Relaxed structures from a DFT study of these cases:
- an O vacancy with added NH near the interface of amorphous SiO2 on amorphous InGaZnO4
- an O vacancy near the interface of amorphous SiO2 on amorphous InGaZnO4

They can include metastable forms and reference structures, such as a clean host or a free molecule. Learned potentials proposed many of the starting structures, and made any amorphous part.

A periodic cell (Ga20HIn20NO149Si35Zn20, charge +2, net moment 2 μB), relaxed in r2SCAN:
246
Lattice="11 0 0 0 11 0 0 0 26.3236" pbc="T T T"
O 6.919 4.543 0.034
Si 9.347 10.086 0.135
O 4.777 10.285 0.085
O 7.655 9.969 0.217
O 6.763 1.888 0.433
O 9.809 0.551 0.482
O 1.572 7.487 0.526
Zn 8.881 2.149 0.578
O 4.68 3.739 0.584
Zn 0.475 5.801 0.601
Ga 6.305 0.153 0.747
O 2.185 2.518 0.754
O 2.126 10.431 0.829
In 5.415 5.8 0.915
O 9.569 6.028 1.027
O 6.645 7.48 1.157
O 10.026 9.038 1.203
In 8.631 7.583 1.896
Ga 0.938 8.734 1.899
Zn 3.031 3.885 1.983
In 1.913 1.008 2.206
O 9.097 3.22 2.174
O 1.092 4.737 2.208
O 6.065 10.799 2.518
O 4.325 5.413 2.682
Zn 4.627 9.389 2.695
O 2.742 8.465 2.842
Ga 10.728 3.611 2.87
O 0.002 7.49 3.103
O 6.038 2.851 3.193
O 0.753 10.258 3.156
O 0.508 2.036 3.391
Zn 7.887 2.463 3.419
O 3.522 10.94 3.361
O 3.186 2.553 3.463
Zn 3.692 6.996 3.744
O 8.171 8.553 3.687
Ga 5.571 4.521 3.792
O 7.032 5.638 3.918
Zn 0.83 5.911 3.884
Zn 7.42 10.294 3.867
In 5.045 1.223 4.018
O 8.571 0.837 4.244
Ga 2.262 9.833 4.159
O 5.157 8.236 4.276
O 10.387 4.521 4.514
In 10.656 0.607 4.67
In 9.975 8.173 4.786
O 2.433 6.151 4.944
Zn 6.85 7.409 4.878
Ga 2.557 2.218 5.169
In 8.426 4.924 5.347
O 6.196 10.916 5.305
O 1.754 0.573 5.439
O 4.787 4.601 5.463
O 7.287 3.162 5.637
O 2.658 9.014 5.726
O 10.57 9.84 5.775
O 4.261 1.898 5.944
O 8.604 6.945 5.856
Zn 5.05 9.326 5.974
O 0.192 7.003 6.115
O 10.089 1.854 6.342
O 1.873 3.558 6.301
Zn 10.872 3.654 6.334
Ga 3.171 4.984 6.287
In 7.884 1.221 6.356
Ga 1.904 7.509 6.479
Ga 5.647 3.509 6.739
O 6.235 7.952 6.946
O 9.429 4.758 7.287
In 2.026 10.486 7.262
O 3.031 6.403 7.441
Ga 9.989 6.612 7.501
O 8.18 10.524 7.521
Zn 10.042 9.813 7.635
O 4.265 10.163 7.577
Ga 4.516 0.985 7.671
O 6.14 1.844 7.669
O 6.548 4.884 7.756
O 3.992 3.907 7.898
Ga 7.526 8.843 7.902
O 1.553 8.639 8.196
O 2.756 1.256 8.284
Zn 10.333 1.662 8.337
Zn 5.655 6.62 8.336
O 9.217 8.117 8.294
Ga 2.377 3.051 8.428
O 0.312 0.009 8.47
O 8.479 2.222 8.533
Ga 7.97 4.027 8.612
O 0.539 3.234 8.745
O 0.363 6.144 8.768
In 2.274 6.951 9.377
Ga 6.834 1.468 9.467
O 4.343 7.65 9.46
O 6.837 9.093 9.612
O 5.046 0.713 9.736
Ga 10.786 4.667 9.662
In 4.763 9.624 9.747
Zn 4.83 4.139 9.781
O 8.951 4.938 9.901
Zn 0.891 9.61 9.94
O 6.586 3.272 10.061
O 3.109 3.077 10.243
O 6.281 6.133 10.414
O 3.48 5.585 10.57
O 2.806 10.103 10.706
In 3.076 1.126 10.83
O 10.254 10.302 10.76
In 8.331 9.556 10.945
O 7.643 0.702 10.976
Ga 7.949 5.909 11.144
O 1.365 8.009 11.072
Ga 4.765 6.801 11.241
O 0.55 4.969 11.322
O 9.723 2.562 11.4
Zn 2.413 4.284 11.58
Ga 10.459 0.896 11.691
O 8.962 7.357 11.653
O 1.193 1.502 11.836
In 7.7 2.686 11.895
O 4.777 8.562 11.987
In 0.158 6.892 12.348
O 7.677 4.724 12.536
Zn 10.637 3.82 12.613
In 2.695 8.958 12.669
O 3.575 1.129 12.936
O 5.71 2.688 12.856
O 7.562 9.446 12.893
O 4.541 5.899 13.055
O 9.893 0.04 13.317
O 2.156 6.959 13.427
O 2.493 4.258 13.48
Ga 5.751 9.147 13.529
O 10.268 5.495 13.646
Zn 8.529 7.865 13.586
O 5.887 0.123 13.664
Zn 7.88 0.207 13.706
Si 4.983 1.459 13.667
In 5.994 4.557 13.729
O 10.432 8.401 13.666
O 1.353 10.253 13.712
In 1.693 1.554 13.892
Si 3.094 5.709 13.91
O 8.184 2.095 14.018
O 10.824 2.624 14.095
Si 10.809 9.907 14.09
O 6.617 7.663 14.401
O 4.063 9.145 14.464
Si 9.45 2.537 14.964
O 4.644 2.051 15.127
Si 9.806 5.45 15.195
O 8.675 6.637 15.399
O 9.127 4.025 15.527
O 6.413 5.219 15.548
O 3.501 5.714 15.488
Si 7.026 6.687 15.649
O 10.4 10.064 15.656
O 1.756 1.69 15.872
O 0.066 5.712 16.147
Si 4.022 9.513 16.062
O 9.641 1.534 16.209
O 5.373 10.379 16.298
O 7.904 10.631 16.394
O 2.665 10.275 16.452
Si 9.486 10.982 16.62
Si 4.795 2.215 16.746
Si 2.318 0.764 17.037
O 4.492 3.752 17.012
Si 3.642 5.114 17.002
O 4.193 8.264 17.045
O 6.291 1.663 17.112
O 6.676 7.33 17.078
Si 6.531 0.051 17.186
O 3.738 1.339 17.583
O 2.142 4.893 17.575
Si 0.645 5.515 17.635
Si 5.278 7.435 17.911
O 4.519 6.017 18.036
O 9.881 10.741 18.153
O 1.311 0.711 18.29
O 0.702 6.999 18.285
O 10.656 4.562 18.499
O 6.533 10.555 18.718
Si 10.897 0.638 19.053
O 10.156 2.066 19.221
H 6.666 3.527 19.187
O 5.747 8.107 19.312
N 5.719 3.257 19.448
O 2.708 8.127 19.647
Si 10.425 3.56 19.749
Si 1.282 7.361 19.74
Si 5.915 9.631 19.898
O 4.399 10.034 20.315
O 3.219 3.873 20.359
O 1.518 5.973 20.519
O 0.13 10.971 20.49
O 0.271 8.329 20.551
O 0.735 3.485 20.676
Si 4.775 3.953 20.725
O 9.179 4.074 20.681
O 5.124 5.516 20.915
Si 3.381 8.924 20.897
Si 1.9 4.509 21.051
O 6.775 9.774 21.248
Si 0.621 9.706 21.353
O 2.21 9.715 21.67
O 4.088 7.817 21.87
O 5.072 3.078 22.043
Si 5.013 6.528 22.171
Si 8.9 3.966 22.278
O 6.522 6.99 22.44
O 7.632 3.01 22.541
O 2.088 4.67 22.642
O 6.125 0.842 22.848
O 10.892 9.767 22.771
Si 6.808 10.371 22.778
O 8.942 8.037 22.874
Si 6.196 2.434 23.017
O 10.244 3.454 23.007
O 8.576 5.411 22.993
O 8.39 10.608 23.093
Si 7.897 6.878 23.239
O 4.433 5.647 23.429
Si 9.477 9.47 23.44
Si 2.973 5.075 23.918
O 6.139 9.389 23.853
O 5.846 2.885 24.535
Si 10.614 3.442 24.589
O 2.344 6.356 24.709
O 0.781 2.357 24.843
O 3.006 3.72 24.824
O 7.61 6.902 24.848
O 9.716 9.428 25.028
O 2.852 9.093 25.084
O 3.035 0.934 25.16
O 10.931 4.931 25.201
O 9.164 3.162 25.309
Si 2.288 2.381 25.455
In 6.209 8.454 25.64
In 8.739 5.258 25.66
Si 2.761 7.576 25.701
Si 3.177 10.475 25.912
Si 5.992 3.206 26.115
O 4.317 7.269 26.173

A periodic cell (Ga20HIn20NO149Si35Zn20, charge +2), relaxed in r2SCAN:
246
Lattice="11 0 0 0 11 0 0 0 26.3236" pbc="T T T"
Si 9.361 10.073 0.11
O 4.806 10.291 0.057
O 7.668 9.971 0.195
O 6.766 1.884 0.318
O 9.818 0.55 0.4
O 4.683 3.748 0.53
O 1.599 7.485 0.515
Zn 8.901 2.146 0.577
Zn 0.508 5.805 0.64
Ga 6.321 0.165 0.734
O 2.21 2.541 0.745
O 2.153 10.464 0.813
In 5.439 5.792 0.939
O 9.604 6.015 1.06
O 6.708 7.44 1.152
O 10.044 9.039 1.185
In 8.688 7.576 1.945
Ga 0.944 8.724 1.923
Zn 3.002 3.908 2.021
In 1.919 1.021 2.204
O 9.074 3.221 2.158
O 1.09 4.744 2.235
O 6.079 10.821 2.495
O 4.32 5.404 2.674
Zn 4.634 9.41 2.701
O 2.72 8.473 2.834
Ga 10.706 3.617 2.871
O 10.969 7.488 3.104
O 0.752 10.264 3.144
O 6.033 2.861 3.154
O 0.478 2.029 3.347
O 3.531 10.95 3.338
Zn 7.884 2.474 3.452
O 3.173 2.552 3.463
Zn 3.68 7.007 3.737
O 8.185 8.569 3.698
Ga 5.575 4.519 3.796
O 7.031 5.642 3.908
Zn 7.418 10.307 3.868
In 5.045 1.241 4.015
Zn 0.792 5.917 3.953
O 8.575 0.839 4.243
O 5.153 8.239 4.227
Ga 2.264 9.863 4.159
O 10.36 4.52 4.505
In 10.657 0.617 4.674
In 9.983 8.197 4.819
O 2.44 6.154 4.944
Zn 6.851 7.422 4.857
Ga 2.559 2.224 5.182
O 6.173 10.921 5.279
O 1.768 0.571 5.415
In 8.408 4.928 5.364
O 4.785 4.6 5.459
O 7.278 3.152 5.607
O 2.689 9.028 5.705
O 10.6 9.853 5.8
O 4.265 1.918 5.947
O 8.622 6.946 5.856
Zn 5.035 9.357 5.939
O 0.236 6.989 6.097
O 10.102 1.846 6.339
O 1.85 3.58 6.255
Zn 10.86 3.64 6.34
Ga 3.156 4.967 6.274
In 7.914 1.22 6.372
Ga 1.948 7.531 6.492
Ga 5.624 3.479 6.733
O 6.205 7.953 6.873
O 9.429 4.752 7.283
In 1.994 10.487 7.264
O 3.2 6.443 7.403
Ga 10.007 6.603 7.477
O 8.133 10.471 7.498
O 6.133 1.823 7.648
O 4.25 10.148 7.576
Ga 4.504 0.967 7.688
Zn 10.01 9.824 7.665
O 6.494 4.874 7.753
O 3.965 3.928 7.91
Ga 7.506 8.767 7.905
Zn 5.298 6.598 8.003
O 1.596 8.592 8.153
O 2.747 1.265 8.265
O 9.22 8.089 8.282
Zn 10.363 1.648 8.358
O 8.479 2.203 8.488
Ga 2.406 3.047 8.509
O 0.321 10.972 8.485
Ga 7.932 4.01 8.618
O 0.407 6.11 8.72
O 0.564 3.228 8.773
Ga 6.839 1.43 9.427
In 2.264 6.974 9.386
O 4.376 7.608 9.47
Ga 10.775 4.671 9.643
O 6.838 9.024 9.62
O 5.038 0.692 9.714
In 4.771 9.597 9.73
Zn 4.899 4.199 9.823
O 8.938 4.941 9.875
O 6.619 3.223 10.04
Zn 0.905 9.65 9.994
O 3.181 3.067 10.29
O 3.383 5.611 10.6
O 6.188 5.884 10.634
O 2.837 10.091 10.719
O 10.255 10.297 10.835
O 7.591 0.639 10.932
In 3.118 1.109 10.894
In 8.328 9.563 10.944
O 1.364 7.998 11.093
Ga 7.937 5.848 11.17
O 0.478 4.96 11.335
Ga 4.726 6.768 11.259
O 9.698 2.49 11.393
Zn 2.325 4.275 11.544
O 8.923 7.321 11.657
Ga 10.512 0.876 11.773
O 1.23 1.544 11.864
In 7.681 2.57 11.881
O 4.759 8.512 12.013
In 0.14 6.895 12.361
Zn 10.383 3.878 12.578
O 7.821 4.61 12.56
In 2.683 8.907 12.689
O 5.732 2.674 12.852
O 7.548 9.449 12.903
O 3.586 1.176 13.005
O 4.501 5.793 13.088
O 9.912 0.047 13.396
O 2.455 4.14 13.483
O 2.139 6.853 13.455
Ga 5.754 9.127 13.527
Zn 8.517 7.859 13.578
O 5.887 0.12 13.722
Si 5.012 1.472 13.705
In 6.075 4.559 13.676
O 10.222 5.527 13.673
O 10.395 8.388 13.688
O 1.37 10.168 13.693
Zn 7.9 0.164 13.792
In 1.773 1.97 13.871
Si 3.071 5.605 13.933
O 8.168 2.064 14.061
O 10.78 2.698 14.073
Si 10.844 9.886 14.111
O 6.637 7.617 14.385
O 4.089 9.11 14.482
Si 9.442 2.533 14.978
O 4.717 2.134 15.161
Si 9.787 5.439 15.223
O 6.388 5.194 15.537
O 3.459 5.569 15.519
O 8.667 6.615 15.492
O 9.112 4.014 15.569
Si 7.017 6.655 15.656
O 10.435 10.027 15.692
O 1.788 1.758 15.851
O 0.094 5.676 16.129
Si 4.016 9.52 16.06
O 9.687 1.519 16.211
O 5.371 10.378 16.333
O 2.656 10.296 16.413
O 7.913 10.647 16.38
Si 9.511 10.966 16.614
Si 4.815 2.21 16.785
Si 2.312 0.785 16.987
Si 3.626 5.059 17.053
O 6.622 7.319 17.067
O 4.147 8.276 17.065
Si 6.547 0.041 17.201
O 6.291 1.654 17.212
O 4.511 3.722 17.201
O 3.735 1.317 17.575
O 2.124 4.855 17.645
Si 0.637 5.506 17.625
Si 5.236 7.434 17.904
O 4.467 6.023 18.064
O 1.291 0.727 18.235
O 9.867 10.732 18.165
O 0.696 6.998 18.259
O 10.61 4.591 18.488
O 6.582 10.51 18.725
Si 10.894 0.65 19.023
O 10.136 2.073 19.187
O 5.719 8.086 19.314
O 2.693 8.12 19.632
Si 10.396 3.562 19.708
Si 1.242 7.401 19.71
Si 5.915 9.609 19.886
N 5.696 2.723 20.292
H 6.703 2.935 20.307
O 4.401 10.035 20.296
O 3.178 4.002 20.429
O 0.161 0.04 20.484
O 0.241 8.407 20.479
O 0.718 3.501 20.63
O 1.421 6.039 20.563
Si 4.721 4.093 20.664
O 9.166 4.054 20.675
O 5.269 5.565 20.819
Si 3.374 8.93 20.865
Si 1.792 4.579 21.085
Si 0.62 9.749 21.323
O 6.76 9.729 21.251
O 2.209 9.716 21.649
O 4.089 7.809 21.829
O 5.263 2.996 21.851
Si 5.03 6.544 22.123
Si 8.955 3.962 22.278
O 7.732 2.926 22.536
O 6.516 6.98 22.486
O 1.957 4.682 22.674
O 10.895 9.773 22.744
O 8.958 8.012 22.839
Si 6.819 10.305 22.779
O 6.143 0.796 22.862
Si 6.328 2.357 23.048
O 10.302 3.484 23.006
O 8.554 5.386 22.961
O 8.395 10.575 23.077
O 4.382 5.532 23.241
Si 7.918 6.863 23.246
Si 9.493 9.443 23.423
Si 2.936 5.072 23.891
O 6.15 9.343 23.858
O 5.828 2.942 24.448
Si 10.649 3.458 24.601
O 2.411 6.386 24.676
O 0.803 2.358 24.841
O 3.02 3.714 24.777
O 7.667 6.897 24.851
O 9.722 9.388 25.007
O 3.071 0.95 25.143
O 2.88 9.102 25.081
O 10.972 4.939 25.218
O 9.188 3.175 25.295
Si 2.31 2.385 25.455
In 8.771 5.262 25.706
Si 2.796 7.59 25.706
In 6.247 8.446 25.674
Si 3.205 10.49 25.906
Si 5.991 3.222 26.07
O 4.353 7.268 26.17
O 6.921 4.55 26.297

A periodic cell (Ga20HIn20NO149Si35Zn20, charge +2), relaxed in r2SCAN:
246
Lattice="11 0 0 0 11 0 0 0 26.3236" pbc="T T T"
Si 9.317 10.113 0.148
O 6.701 1.899 0.177
O 4.682 10.3 0.222
O 7.629 9.98 0.26
O 4.661 3.756 0.445
O 9.759 0.576 0.529
Zn 8.819 2.169 0.528
O 1.605 7.489 0.536
Zn 0.517 5.819 0.634
Ga 6.262 0.204 0.698
O 2.156 2.549 0.732
O 2.014 10.447 0.811
In 5.419 5.774 0.875
O 9.617 5.98 1.144
O 6.723 7.402 1.115
O 10.034 9.033 1.156
In 8.689 7.581 1.946
Ga 0.94 8.774 1.892
Zn 3.002 3.91 1.983
O 9.061 3.234 2.13
In 1.869 1.04 2.196
O 1.096 4.753 2.232
O 6.084 10.91 2.487
O 4.324 5.415 2.643
Zn 4.607 9.469 2.598
Ga 10.688 3.643 2.85
O 2.715 8.507 2.816
O 10.983 7.528 3.11
O 6.045 2.895 3.156
O 0.73 10.289 3.169
O 3.504 10.983 3.308
O 0.477 2.07 3.379
Zn 7.889 2.471 3.426
O 3.182 2.577 3.446
Zn 3.69 7.041 3.695
O 8.19 8.592 3.695
Ga 5.572 4.551 3.784
Zn 7.407 10.33 3.836
O 7.029 5.672 3.914
Zn 0.811 5.941 3.915
In 5.036 1.266 3.982
Ga 2.266 9.875 4.145
O 8.575 0.853 4.249
O 5.155 8.296 4.165
O 10.351 4.551 4.489
In 10.656 0.625 4.679
Zn 6.845 7.455 4.824
In 9.994 8.212 4.824
O 2.455 6.189 4.928
Ga 2.552 2.243 5.155
O 6.17 10.952 5.267
O 1.772 0.591 5.422
In 8.408 4.952 5.357
O 4.797 4.625 5.463
O 7.282 3.175 5.634
O 2.678 9.046 5.702
O 10.6 9.866 5.826
O 4.266 1.937 5.935
O 8.627 6.967 5.867
Zn 5.039 9.375 5.891
O 0.244 7 6.118
O 1.848 3.602 6.221
Ga 3.153 4.975 6.249
O 10.1 1.863 6.338
Zn 10.86 3.656 6.301
In 7.901 1.222 6.363
Ga 1.961 7.537 6.484
Ga 5.63 3.483 6.728
O 6.195 7.954 6.845
O 9.425 4.757 7.29
In 1.987 10.493 7.256
O 3.204 6.438 7.399
Ga 10.015 6.607 7.488
O 4.264 10.149 7.549
O 8.118 10.47 7.499
Ga 4.519 0.967 7.645
O 6.137 1.831 7.664
Zn 9.997 9.841 7.685
O 6.48 4.856 7.806
O 3.962 3.926 7.915
Ga 7.51 8.752 7.873
Zn 5.307 6.59 7.982
O 1.633 8.59 8.181
O 2.778 1.248 8.291
Zn 10.383 1.655 8.334
O 9.221 8.089 8.298
O 8.491 2.18 8.503
Ga 2.432 3.036 8.539
O 0.329 10.973 8.499
Ga 7.958 3.992 8.616
O 0.593 3.215 8.768
O 0.406 6.111 8.75
Ga 6.864 1.4 9.45
In 2.293 6.929 9.389
O 4.398 7.584 9.474
O 6.834 8.985 9.595
O 5.077 0.654 9.723
Ga 10.811 4.645 9.657
In 4.777 9.577 9.671
Zn 4.949 4.197 9.795
O 8.974 4.872 9.911
Zn 0.93 9.577 9.963
O 6.647 3.19 10.076
O 3.209 3.031 10.318
O 3.447 5.584 10.608
O 6.235 5.876 10.629
O 2.862 10.026 10.708
In 3.151 1.055 10.849
O 10.246 10.16 10.803
In 8.313 9.459 10.938
O 7.648 0.599 10.965
O 1.395 7.939 11.12
Ga 7.967 5.781 11.197
O 0.578 4.893 11.327
Ga 4.78 6.763 11.255
O 9.778 2.426 11.411
Zn 2.454 4.244 11.62
Ga 10.486 0.752 11.697
O 8.954 7.25 11.693
O 1.239 1.327 11.843
In 7.757 2.559 11.888
O 4.787 8.484 12.067
In 0.181 6.804 12.366
Zn 10.684 3.699 12.601
O 7.794 4.572 12.596
In 2.72 8.855 12.678
O 5.758 2.544 12.881
O 7.548 9.359 12.914
O 3.625 0.981 12.979
O 4.576 5.839 13.114
O 9.944 10.93 13.38
O 2.546 4.189 13.529
O 2.19 6.882 13.522
O 10.332 5.377 13.649
Zn 8.529 7.782 13.603
Ga 5.768 9.045 13.61
Zn 7.918 0.116 13.715
Si 5.014 1.354 13.725
In 6.03 4.459 13.653
O 10.431 8.274 13.721
O 1.382 10.089 13.786
O 5.918 0.02 13.868
In 1.705 1.35 13.893
O 8.255 2.001 14.027
Si 3.144 5.634 13.955
O 10.911 2.516 14.11
Si 10.825 9.772 14.152
O 6.667 7.585 14.524
O 4.112 8.987 14.591
Si 9.529 2.426 14.966
O 4.625 2.029 15.153
Si 9.885 5.348 15.194
O 8.712 6.482 15.425
O 6.427 5.055 15.52
O 9.267 3.911 15.579
O 3.604 5.584 15.558
Si 7.077 6.502 15.674
O 10.406 9.916 15.724
O 1.768 1.345 15.88
O 0.154 5.739 16.11
O 9.681 1.406 16.2
Si 4.069 9.237 16.197
O 7.924 10.514 16.491
O 5.409 10.075 16.563
O 2.72 9.965 16.676
Si 9.51 10.876 16.665
Si 4.784 2.075 16.766
Si 3.652 4.963 17.033
Si 2.349 0.506 17.092
O 6.273 1.529 17.121
O 4.234 7.868 17.089
O 4.46 3.599 17.188
O 6.753 7.011 17.182
Si 6.562 10.933 17.288
O 3.756 1.159 17.58
O 2.174 4.958 17.635
Si 0.67 5.603 17.619
Si 5.412 7.283 18.016
O 9.903 10.719 18.213
O 0.747 7.074 18.285
O 1.367 0.546 18.365
O 4.665 5.733 18.365
O 10.667 4.659 18.451
O 6.618 10.582 18.863
O 10.257 2.146 19.042
Si 10.916 0.673 19.051
O 5.847 8.113 19.305
Si 10.486 3.605 19.663
Si 1.132 7.466 19.801
O 2.681 7.966 19.862
Si 4.655 4.892 19.965
Si 5.914 9.627 19.957
H 6.504 3.391 20.126
N 5.489 3.378 20.229
O 3.118 4.66 20.241
O 4.358 9.968 20.246
O 0.193 8.627 20.398
O 0.062 0.222 20.584
O 0.831 3.539 20.561
O 9.244 4.079 20.601
O 0.98 6.146 20.723
O 5.275 6.038 20.868
Si 3.329 8.963 20.981
Si 1.732 4.761 21.071
Si 0.572 9.901 21.343
O 6.672 9.697 21.363
O 2.166 9.861 21.625
O 5.189 3.293 21.686
O 4.041 8.009 22.101
Si 8.93 4.044 22.193
Si 4.989 6.714 22.311
O 7.691 3.044 22.426
O 6.09 0.947 22.644
O 1.978 4.733 22.645
Si 6.196 2.546 22.784
O 8.526 5.513 22.776
O 6.433 7.153 22.821
O 8.911 8.148 22.82
O 10.875 9.854 22.774
Si 6.769 10.477 22.808
O 10.26 3.582 22.978
O 8.365 10.718 23.039
O 4.362 5.621 23.334
Si 7.959 6.941 23.275
Si 9.441 9.574 23.416
Si 2.923 5.081 23.895
O 6.127 9.661 24.03
O 5.749 3 24.284
Si 10.607 3.485 24.566
O 2.358 6.365 24.719
O 0.747 2.366 24.809
O 2.961 3.705 24.757
O 7.868 6.958 24.901
O 9.655 9.528 25.001
O 2.842 9.105 25.095
O 3.002 0.934 25.167
O 10.938 4.947 25.233
O 9.153 3.186 25.262
Si 2.251 2.385 25.436
In 6.312 8.435 25.64
Si 2.787 7.586 25.707
In 8.777 5.253 25.78
Si 5.932 3.24 25.895
Si 3.125 10.483 25.943
O 4.361 7.285 26.133
O 6.87 4.569 26.155

A periodic cell (Ga20HIn20NO149Si35Zn20, charge +1, net moment 1 μB), relaxed in r2SCAN:
246
Lattice="11 0 0 0 11 0 0 0 26.3236" pbc="T T T"
O 6.93 4.548 0.032
Si 9.349 10.085 0.135
O 4.793 10.29 0.063
O 7.659 9.97 0.214
O 9.815 0.551 0.474
O 6.779 1.89 0.454
O 1.564 7.496 0.517
Zn 8.892 2.151 0.596
O 4.695 3.738 0.585
Zn 0.471 5.807 0.619
Ga 6.313 0.155 0.753
O 2.21 2.526 0.763
O 2.146 10.449 0.825
In 5.413 5.801 0.905
O 9.559 6.04 1.014
O 6.633 7.486 1.153
O 10.024 9.037 1.204
In 8.62 7.584 1.895
Ga 0.932 8.723 1.911
Zn 3.027 3.895 2.001
In 1.918 1.011 2.209
O 9.091 3.229 2.185
O 1.087 4.742 2.219
O 6.059 10.79 2.516
O 4.324 5.413 2.676
Zn 4.624 9.385 2.703
O 2.733 8.465 2.839
Ga 10.724 3.613 2.879
O 10.993 7.483 3.104
O 0.751 10.258 3.149
O 6.03 2.845 3.191
O 0.498 2.03 3.378
Zn 7.881 2.462 3.428
O 3.52 10.94 3.361
O 3.179 2.554 3.47
Zn 3.686 6.996 3.744
O 8.167 8.546 3.684
Ga 5.569 4.517 3.788
O 7.031 5.632 3.911
Zn 0.818 5.913 3.914
Zn 7.412 10.287 3.874
In 5.045 1.216 4.027
O 8.565 0.83 4.233
Ga 2.257 9.838 4.161
O 5.15 8.231 4.272
O 10.384 4.521 4.519
In 10.647 0.61 4.673
In 9.968 8.174 4.789
O 2.438 6.143 4.94
Zn 6.844 7.404 4.874
Ga 2.556 2.215 5.175
In 8.421 4.923 5.349
O 6.185 10.907 5.308
O 1.751 0.572 5.432
O 4.786 4.596 5.459
O 7.283 3.159 5.628
O 2.663 9.014 5.72
O 10.565 9.838 5.774
O 4.258 1.897 5.947
O 8.603 6.941 5.858
Zn 5.036 9.321 5.975
O 0.199 6.991 6.102
O 10.077 1.859 6.329
O 1.872 3.558 6.302
Zn 10.865 3.646 6.345
Ga 3.17 4.986 6.282
In 7.895 1.222 6.356
Ga 1.901 7.522 6.502
Ga 5.644 3.504 6.738
O 6.223 7.949 6.945
O 9.424 4.755 7.288
In 2.009 10.488 7.265
O 3.038 6.397 7.442
Ga 9.987 6.612 7.489
O 8.175 10.517 7.514
Zn 10.043 9.818 7.649
O 4.253 10.162 7.581
Ga 4.515 0.982 7.675
O 6.14 1.842 7.663
O 6.549 4.883 7.747
O 3.995 3.905 7.898
Ga 7.523 8.835 7.895
O 1.558 8.615 8.172
O 2.757 1.264 8.284
Zn 10.342 1.648 8.334
Zn 5.638 6.615 8.324
O 9.211 8.109 8.29
Ga 2.374 3.056 8.424
O 0.327 0 8.465
O 8.476 2.215 8.535
Ga 7.97 4.021 8.606
O 0.537 3.239 8.738
O 0.357 6.142 8.762
In 2.265 6.955 9.38
Ga 6.833 1.467 9.467
O 4.338 7.649 9.46
O 6.828 9.091 9.605
O 5.042 0.715 9.729
Ga 10.781 4.666 9.659
In 4.757 9.626 9.739
Zn 4.823 4.137 9.781
O 8.946 4.934 9.9
Zn 0.885 9.625 9.953
O 6.578 3.275 10.054
O 3.099 3.08 10.244
O 6.276 6.132 10.411
O 3.477 5.584 10.568
O 2.812 10.099 10.708
In 3.057 1.124 10.81
O 10.226 10.296 10.771
In 8.314 9.564 10.94
O 7.625 0.707 10.987
Ga 7.945 5.909 11.137
O 1.368 8.002 11.08
Ga 4.76 6.802 11.235
O 0.546 4.972 11.32
O 9.715 2.567 11.399
Zn 2.407 4.289 11.581
Ga 10.432 0.891 11.677
O 8.955 7.352 11.655
O 1.176 1.483 11.823
In 7.695 2.692 11.883
O 4.773 8.557 11.989
In 0.151 6.895 12.347
O 7.674 4.727 12.533
Zn 10.627 3.825 12.611
In 2.685 8.95 12.662
O 5.699 2.693 12.844
O 3.56 1.135 12.921
O 7.551 9.445 12.893
O 4.537 5.902 13.053
O 9.889 0.055 13.333
O 2.151 6.959 13.443
O 2.493 4.258 13.48
Ga 5.744 9.145 13.527
Si 4.97 1.461 13.644
Zn 8.519 7.863 13.582
O 5.873 0.125 13.656
Zn 7.87 0.22 13.669
In 5.99 4.559 13.721
O 10.27 5.503 13.655
O 10.419 8.404 13.668
O 1.343 10.245 13.718
In 1.67 1.537 13.875
Si 3.092 5.709 13.912
O 8.174 2.104 14.014
O 10.821 2.632 14.096
Si 10.796 9.909 14.094
O 6.609 7.665 14.408
O 4.056 9.143 14.464
Si 9.444 2.542 14.957
O 4.63 2.054 15.107
Si 9.802 5.455 15.201
O 8.667 6.638 15.401
O 9.125 4.029 15.525
O 6.405 5.216 15.542
O 3.509 5.705 15.489
Si 7.019 6.683 15.652
O 10.387 10.062 15.664
O 1.739 1.665 15.857
Si 4.014 9.505 16.062
O 9.632 1.539 16.203
O 0.053 5.724 16.164
O 5.359 10.383 16.296
O 7.888 10.644 16.395
O 2.653 10.258 16.459
Si 9.472 10.99 16.617
Si 4.766 2.212 16.718
Si 2.298 0.75 17.03
O 4.487 3.741 17.026
Si 3.644 5.107 17.004
O 4.195 8.262 17.049
O 6.251 1.664 17.137
O 6.67 7.326 17.081
Si 6.515 0.054 17.184
O 3.717 1.338 17.568
O 2.14 4.879 17.561
Si 0.652 5.516 17.643
Si 5.275 7.427 17.917
O 4.505 6.018 18.039
O 9.857 10.756 18.153
O 1.296 0.699 18.286
O 0.74 7 18.294
O 10.674 4.564 18.515
O 6.524 10.566 18.72
Si 10.884 0.635 19.058
H 6.016 2.568 19.157
O 10.168 2.069 19.252
O 5.745 8.114 19.312
N 6.072 3.481 19.604
O 2.741 8.138 19.67
Si 10.452 3.566 19.772
Si 1.333 7.34 19.751
Si 5.921 9.632 19.901
O 3.283 3.8 20.32
O 4.414 10.052 20.333
O 1.605 5.939 20.487
O 0.113 10.93 20.477
O 0.313 8.284 20.584
O 0.787 3.472 20.668
Si 4.848 3.967 20.699
O 9.244 4.108 20.724
O 5.007 5.564 20.929
Si 3.396 8.945 20.924
Si 1.985 4.469 21.017
O 6.796 9.777 21.241
Si 0.628 9.686 21.356
O 2.215 9.744 21.673
O 4.102 7.869 21.926
O 5.11 3.149 22.078
Si 5.003 6.549 22.19
Si 8.932 3.972 22.302
O 6.537 6.974 22.414
O 7.682 2.999 22.579
O 2.176 4.66 22.609
O 6.138 0.858 22.819
O 10.898 9.754 22.774
Si 6.819 10.385 22.769
O 8.941 8.035 22.875
Si 6.222 2.452 23.017
O 10.28 3.466 23.032
O 8.589 5.408 23.043
O 8.402 10.613 23.09
Si 7.893 6.879 23.241
Si 9.479 9.467 23.441
O 4.467 5.692 23.487
O 6.149 9.402 23.842
Si 3.002 5.089 23.916
O 5.872 2.862 24.549
Si 10.636 3.447 24.613
O 2.337 6.369 24.689
O 3.017 3.74 24.835
O 7.593 6.918 24.848
O 0.802 2.36 24.864
O 9.718 9.425 25.028
O 2.853 9.104 25.079
O 3.058 0.949 25.158
O 10.95 4.936 25.22
O 9.185 3.165 25.329
Si 2.312 2.395 25.465
In 8.743 5.265 25.642
In 6.197 8.465 25.635
Si 2.753 7.583 25.692
Si 3.19 10.486 25.906
Si 6.01 3.205 26.123
O 4.305 7.275 26.174
